Relaxed structures from a DFT study of Mn at the (10-12)[1-210] symmetric tilt grain boundary in hcp Ru

They can include metastable forms and reference structures, such as a clean host or a free molecule. Learned potentials proposed many of the starting structures, and made any amorphous part.

A bicrystal and its third vector (MnRu127, net moment 1.8 μB), relaxed in r2SCAN:
128
Lattice="5.4082 6.3328 -0.0001 -5.4082 6.3328 -0.0001 0 -0.0003 25.3584" pbc="T T T"
Ru 0.001 1.256 0
Ru -2.703 3.847 0
Ru 0.002 3.847 0
Ru 2.705 3.847 0
Ru -2.703 7.588 0
Ru 0.001 7.589 0
Ru 2.705 7.59 0
Ru 0 10.18 0
Ru -4.055 5.696 1.309
Ru -1.351 5.696 1.309
Ru 1.353 5.696 1.309
Ru 4.058 5.696 1.309
Ru -1.351 2.964 1.951
Ru 1.353 2.964 1.952
Ru -1.35 9.296 1.952
Ru 1.353 9.297 1.951
Ru 0.001 0.968 2.922
Ru -2.703 7.301 2.923
Ru 0.002 7.3 2.922
Ru 2.705 7.301 2.921
Ru -2.703 4.722 3.441
Ru 0.001 4.721 3.441
Ru 2.705 4.722 3.442
Ru 0.001 11.054 3.442
Ru -1.351 2.733 4.53
Ru 1.354 2.733 4.532
Ru -1.351 9.065 4.532
Ru 1.353 9.066 4.53
Ru -4.055 6.473 5.025
Ru -1.35 6.473 5.025
Ru 1.354 6.474 5.024
Ru 4.057 6.474 5.024
Ru -2.703 4.463 6.073
Ru 0.001 4.463 6.075
Ru 2.705 4.459 6.08
Ru 0.001 10.795 6.075
Ru 0.002 1.864 6.618
Ru -2.703 8.194 6.622
Ru 0.001 8.197 6.618
Ru 2.705 8.192 6.62
Ru -4.057 6.185 7.664
Ru -1.349 6.185 7.664
Ru 1.352 6.184 7.669
Ru 4.059 6.184 7.669
Ru -1.35 3.59 8.157
Ru 1.354 3.595 8.166
Ru -1.351 9.928 8.166
Ru 1.353 9.923 8.157
Ru 2.705 7.932 9.245
Ru 0.003 1.6 9.255
Ru -2.703 7.94 9.264
Ru 0 7.933 9.255
Ru 2.705 5.349 9.772
Ru -2.703 5.364 9.767
Ru 0.002 5.356 9.774
Ru 0 11.689 9.774
Ru -1.357 3.368 10.728
Ru 1.36 9.701 10.728
Ru 1.366 3.356 10.76
Ru -1.364 9.689 10.76
Ru -4.053 6.971 11.372
Ru -1.353 6.971 11.372
Ru 1.354 6.961 11.372
Ru 4.057 6.961 11.372
Ru -0.03 2.478 12.679
Ru 2.705 5.036 12.679
Ru -2.703 5.078 12.679
Ru 0.006 5.065 12.679
Mn -2.703 8.784 12.679
Ru 0.033 8.81 12.679
Ru 2.705 8.808 12.679
Ru -0.004 11.398 12.679
Ru -4.053 6.97 13.986
Ru -1.353 6.97 13.986
Ru 1.354 6.961 13.986
Ru 4.056 6.961 13.986
Ru -1.357 3.368 14.63
Ru 1.366 3.356 14.598
Ru -1.364 9.688 14.598
Ru 1.36 9.7 14.63
Ru 2.705 5.349 15.586
Ru -2.703 5.364 15.591
Ru 0.002 5.356 15.584
Ru 0 11.689 15.584
Ru 0.003 1.6 16.104
Ru -2.703 7.939 16.094
Ru -0.001 7.933 16.104
Ru 2.705 7.931 16.113
Ru -1.35 3.59 17.201
Ru 1.354 3.595 17.192
Ru -1.351 9.928 17.192
Ru 1.353 9.923 17.201
Ru -4.057 6.185 17.694
Ru -1.349 6.185 17.694
Ru 1.352 6.183 17.689
Ru 4.059 6.183 17.689
Ru 0.002 1.863 18.74
Ru -2.703 8.193 18.736
Ru 0.001 8.196 18.74
Ru 2.705 8.192 18.738
Ru -2.703 4.463 19.285
Ru 0.001 4.462 19.283
Ru 2.705 4.459 19.278
Ru 0.001 10.795 19.283
Ru -4.056 6.473 20.333
Ru -1.35 6.473 20.333
Ru 1.354 6.473 20.334
Ru 4.057 6.473 20.334
Ru -1.351 2.733 20.828
Ru 1.354 2.732 20.826
Ru -1.351 9.065 20.826
Ru 1.353 9.066 20.828
Ru -2.703 4.721 21.917
Ru 0.001 4.721 21.916
Ru 2.705 4.721 21.916
Ru 0.001 11.054 21.916
Ru 0.001 0.967 22.436
Ru -2.703 7.301 22.435
Ru 0.002 7.3 22.436
Ru 2.705 7.301 22.437
Ru -1.351 2.964 23.407
Ru 1.353 2.963 23.406
Ru -1.35 9.296 23.406
Ru 1.353 9.296 23.407
Ru -4.055 5.696 24.049
Ru -1.351 5.696 24.049
Ru 1.353 5.696 24.049
Ru 4.058 5.696 24.049

A bicrystal and its third vector (MnRu63, net moment 1.6 μB), relaxed in r2SCAN:
64
Lattice="5.4082 0 0 2.7041 6.3328 -0.0001 0 -0.0004 25.3347" pbc="T T T"
Ru 2.706 1.263 0
Ru 5.41 1.261 0.002
Ru 2.705 3.85 0
Ru 5.411 3.851 0
Ru 4.057 5.701 1.309
Ru 6.762 5.701 1.309
Ru 1.354 2.969 1.952
Ru 4.058 2.97 1.952
Ru 2.706 0.971 2.923
Ru 5.41 0.97 2.922
Ru 2.706 4.724 3.445
Ru 5.41 4.727 3.445
Ru 1.354 2.735 4.53
Ru 4.058 2.735 4.53
Ru 1.355 0.145 5.026
Ru 4.057 0.146 5.026
Ru 2.706 4.466 6.074
Ru 5.41 4.462 6.079
Ru 2.706 1.863 6.625
Ru 5.41 1.867 6.621
Ru 4.061 6.187 7.665
Ru 6.759 6.187 7.665
Ru 4.061 3.598 8.164
Ru 6.759 3.599 8.164
Ru 2.706 1.605 9.255
Ru 5.41 1.6 9.261
Ru 2.706 5.358 9.763
Ru 5.41 5.362 9.783
Ru 4.078 3.365 10.748
Ru 6.742 3.365 10.749
Ru 1.339 0.64 11.363
Ru 4.073 0.639 11.363
Ru 2.706 2.472 12.668
Mn 5.41 2.456 12.668
Ru 5.41 5.046 12.665
Ru 2.706 5.058 12.668
Ru 1.339 0.64 13.972
Ru 4.073 0.639 13.972
Ru 4.078 3.367 14.587
Ru 6.742 3.367 14.587
Ru 2.706 5.359 15.572
Ru 5.41 5.364 15.554
Ru 2.706 1.606 16.08
Ru 5.41 1.601 16.074
Ru 4.061 3.599 17.172
Ru 6.759 3.599 17.171
Ru 4.061 6.188 17.671
Ru 6.759 6.188 17.671
Ru 2.706 1.864 18.71
Ru 5.41 1.868 18.714
Ru 2.706 4.467 19.261
Ru 5.41 4.463 19.257
Ru 1.355 0.147 20.31
Ru 4.057 0.147 20.31
Ru 1.354 2.736 20.805
Ru 4.058 2.736 20.805
Ru 2.706 4.725 21.89
Ru 5.41 4.727 21.89
Ru 2.706 0.971 22.414
Ru 5.41 0.971 22.413
Ru 1.354 2.969 23.383
Ru 4.058 2.97 23.383
Ru 4.057 5.702 24.026
Ru 6.762 5.702 24.027

A bicrystal and its third vector (MnRu31, net moment 2.5 μB), relaxed in r2SCAN:
32
Lattice="2.7041 0 0 0 6.3328 -0.0002 0.0001 -0.0006 25.2689" pbc="T T T"
Ru 0 1.261 0.001
Ru 0 3.849 0.001
Ru 1.352 5.702 1.309
Ru 1.352 2.971 1.952
Ru 0 0.97 2.925
Ru 0 4.723 3.448
Ru 1.352 2.735 4.53
Ru 1.352 0.146 5.026
Ru 0 4.462 6.08
Ru 0 1.863 6.627
Ru 1.352 6.188 7.662
Ru 1.352 3.599 8.165
Ru 0 1.598 9.263
Ru 0 5.359 9.774
Ru 1.352 3.369 10.759
Ru 1.352 0.647 11.336
Mn 0 2.438 12.636
Ru 0 5.03 12.635
Ru 1.352 0.647 13.934
Ru 1.352 3.371 14.511
Ru 0 5.361 15.496
Ru 0 1.599 16.008
Ru 1.352 3.6 17.105
Ru 1.352 6.189 17.608
Ru 0 1.865 18.643
Ru 0 4.464 19.191
Ru 1.352 0.148 20.245
Ru 1.352 2.736 20.74
Ru 0 4.724 21.821
Ru 0 0.971 22.347
Ru 1.352 2.971 23.318
Ru 1.352 5.702 23.96
